Relaxed structures: P63/mmc Zr(10-10) on P4/nmm WO3(001)

5 cells of Zr(10-10) on 3 of WO3(001), with [0001] along [100]; the film is strained by +3.2% and −1.7% in the plane and −0.2% along its normal. The learned potential PET-MAD placed the film on the substrate, for up to three pairs of terminations. DFT then relaxed up to 6 Å on each side of the interface, with the rest of the substrate held and the rest of the film rigid, and the same atoms of each slab alone.

The interface (O108W36Zr50), relaxed in r2SCAN+rVV10:
194
Lattice="5.3025 0 0 0 15.9074 0 0 0 50.4" pbc="T T F"
O 0 2.65 7.114
O 0 7.953 7.114
O 0 13.255 7.114
W 0.006 2.653 8.799
W 0.006 7.956 8.799
W 0.006 13.258 8.799
O 1.351 1.299 9.074
O 3.949 1.298 9.075
O 1.346 4.006 9.064
O 3.942 3.998 9.064
O 1.351 6.601 9.074
O 3.949 6.601 9.075
O 1.346 9.309 9.064
O 3.942 9.301 9.064
O 1.351 11.904 9.074
O 3.949 11.903 9.075
O 1.346 14.611 9.064
O 3.942 14.603 9.064
W 2.656 0.001 9.49
W 2.656 5.304 9.49
W 2.656 10.606 9.49
O 5.3 2.655 11.122
O 5.3 7.958 11.122
O 5.3 13.26 11.122
O 2.653 5.3 11.208
O 2.653 10.602 11.208
O 2.653 15.905 11.208
W 0 2.651 12.876
W 0 7.954 12.876
W 0 13.256 12.876
O 1.326 1.326 13.133
O 3.977 1.326 13.133
O 1.326 3.977 13.133
O 3.977 3.977 13.133
O 1.326 6.628 13.133
O 3.977 6.628 13.133
O 1.326 9.279 13.133
O 3.977 9.279 13.133
O 1.326 11.931 13.133
O 3.977 11.931 13.133
O 1.326 14.582 13.133
O 3.977 14.582 13.133
W 2.651 0 13.389
W 2.651 5.303 13.389
W 2.651 10.605 13.389
O 0 2.651 15.044
O 0 7.954 15.044
O 0 13.256 15.044
O 2.651 0 15.143
O 2.651 5.303 15.143
O 2.651 10.605 15.143
W 0 2.651 16.797
W 0 7.954 16.797
W 0 13.256 16.797
O 1.326 1.326 17.053
O 3.977 1.326 17.053
O 1.326 3.977 17.053
O 3.977 3.977 17.053
O 1.326 6.628 17.053
O 3.977 6.628 17.053
O 1.326 9.279 17.053
O 3.977 9.279 17.053
O 1.326 11.931 17.053
O 3.977 11.931 17.053
O 1.326 14.582 17.053
O 3.977 14.582 17.053
W 2.651 0 17.31
W 2.651 5.303 17.31
W 2.651 10.605 17.31
O 0 2.651 18.964
O 0 7.954 18.964
O 0 13.256 18.964
O 2.651 0 19.063
O 2.651 5.303 19.063
O 2.651 10.605 19.063
W 0 2.651 20.717
W 0 7.954 20.717
W 0 13.256 20.717
O 1.326 1.326 20.974
O 3.977 1.326 20.974
O 1.326 3.977 20.974
O 3.977 3.977 20.974
O 1.326 6.628 20.974
O 3.977 6.628 20.974
O 1.326 9.279 20.974
O 3.977 9.279 20.974
O 1.326 11.931 20.974
O 3.977 11.931 20.974
O 1.326 14.582 20.974
O 3.977 14.582 20.974
W 2.651 0 21.23
W 2.651 5.303 21.23
W 2.651 10.605 21.23
O 0 2.651 22.884
O 0 7.954 22.884
O 0 13.256 22.884
O 2.651 0 22.983
O 2.651 5.303 22.983
O 2.651 10.605 22.983
W 0 2.651 24.637
W 0 7.954 24.637
W 0 13.256 24.637
O 1.326 1.326 24.894
O 3.977 1.326 24.894
O 1.326 3.977 24.894
O 3.977 3.977 24.894
O 1.326 6.628 24.894
O 3.977 6.628 24.894
O 1.326 9.279 24.894
O 3.977 9.279 24.894
W 2.662 10.602 24.94
O 1.326 11.931 24.894
O 3.977 11.931 24.894
O 1.326 14.582 24.894
O 3.977 14.582 24.894
W 2.663 5.299 24.952
W 2.679 15.899 25.202
O 5.019 2.649 26.776
O 5.119 13.397 26.775
O 2.756 5.317 26.874
O 5.147 8.021 26.938
O 2.7 10.49 26.879
O 2.838 15.851 27.041
W 0.024 2.598 28.469
W 5.292 13.173 28.48
O 1.148 1.154 28.595
O 0.996 11.651 28.551
O 1.47 3.738 28.659
W 2.602 5.251 28.676
O 1.176 6.447 28.722
W 0.019 7.919 28.686
W 2.549 10.552 28.669
O 3.667 12.162 28.853
O 1.476 14.226 28.869
O 4.137 4.051 28.996
O 1.474 9.063 29.042
O 4.119 9.463 29.116
W 2.421 15.803 29.099
O 3.832 6.726 29.155
O 3.943 1.539 29.442
O 4.174 14.55 29.439
O 2.454 5.023 30.721
O 2.467 10.994 30.696
O 1.127 0.042 30.871
Zr 3.572 12.859 30.929
Zr 3.591 3.198 30.973
Zr 4.25 0.08 31.093
Zr 3.909 6.541 31.305
Zr 3.971 9.531 31.282
Zr 0.964 11.268 32.135
Zr 0.956 4.772 32.158
Zr 1.163 8.046 32.239
Zr 1.366 14.352 32.245
Zr 1.362 1.657 32.281
Zr 4.056 1.696 33.905
Zr 4.053 14.361 33.911
Zr 3.911 4.796 34.081
Zr 3.963 8.032 34.095
Zr 3.912 11.26 34.069
Zr 1.366 0.071 34.949
Zr 1.271 6.435 34.943
Zr 1.33 3.247 34.984
Zr 1.269 9.62 34.953
Zr 1.326 12.805 34.981
Zr 3.914 0.071 36.782
Zr 3.914 3.253 36.782
Zr 3.914 6.434 36.782
Zr 3.914 9.616 36.782
Zr 3.914 12.797 36.782
Zr 1.263 1.667 37.736
Zr 1.263 4.848 37.736
Zr 1.263 8.03 37.736
Zr 1.263 11.211 37.736
Zr 1.263 14.393 37.736
Zr 3.909 1.66 39.571
Zr 3.909 4.842 39.571
Zr 3.909 8.023 39.571
Zr 3.909 11.205 39.571
Zr 3.909 14.386 39.571
Zr 1.258 0.072 40.496
Zr 1.258 3.254 40.496
Zr 1.258 6.435 40.496
Zr 1.258 9.617 40.496
Zr 1.258 12.798 40.496
Zr 3.91 0.061 42.256
Zr 3.91 3.242 42.256
Zr 3.91 6.424 42.256
Zr 3.91 9.605 42.256
Zr 3.91 12.787 42.256
Zr 1.254 1.66 43.145
Zr 1.254 4.841 43.145
Zr 1.254 8.023 43.145
Zr 1.254 11.204 43.145
Zr 1.254 14.386 43.145

The strained slab of P63/mmc Zr(10-10) alone (Zr50), relaxed in r2SCAN+rVV10:
50
Lattice="5.3025 0 0 0 15.9074 0 0 0 25.6" pbc="T T F"
Zr 3.757 0.04 6.878
Zr 3.758 3.222 6.884
Zr 3.773 6.403 6.865
Zr 3.754 9.584 6.887
Zr 3.759 12.766 6.872
Zr 1.179 1.63 7.778
Zr 1.177 4.816 7.778
Zr 1.178 7.991 7.777
Zr 1.178 11.179 7.778
Zr 1.178 14.356 7.778
Zr 3.849 1.629 9.513
Zr 3.847 4.815 9.511
Zr 3.847 7.989 9.512
Zr 3.848 11.177 9.513
Zr 3.849 14.355 9.511
Zr 1.214 0.04 10.508
Zr 1.213 3.222 10.505
Zr 1.209 6.403 10.511
Zr 1.214 9.585 10.503
Zr 1.214 12.766 10.509
Zr 3.863 0.039 12.324
Zr 3.863 3.22 12.324
Zr 3.863 6.402 12.324
Zr 3.863 9.583 12.324
Zr 3.863 12.765 12.324
Zr 1.212 1.634 13.278
Zr 1.212 4.816 13.278
Zr 1.212 7.997 13.278
Zr 1.212 11.179 13.278
Zr 1.212 14.36 13.278
Zr 3.858 1.628 15.113
Zr 3.858 4.809 15.113
Zr 3.858 7.991 15.113
Zr 3.858 11.172 15.113
Zr 3.858 14.354 15.113
Zr 1.208 0.039 16.037
Zr 1.208 3.221 16.037
Zr 1.208 6.402 16.037
Zr 1.208 9.584 16.037
Zr 1.208 12.765 16.037
Zr 3.859 0.028 17.798
Zr 3.859 3.21 17.798
Zr 3.859 6.391 17.798
Zr 3.859 9.573 17.798
Zr 3.859 12.754 17.798
Zr 1.204 1.627 18.687
Zr 1.204 4.809 18.687
Zr 1.204 7.99 18.687
Zr 1.204 11.172 18.687
Zr 1.204 14.353 18.687
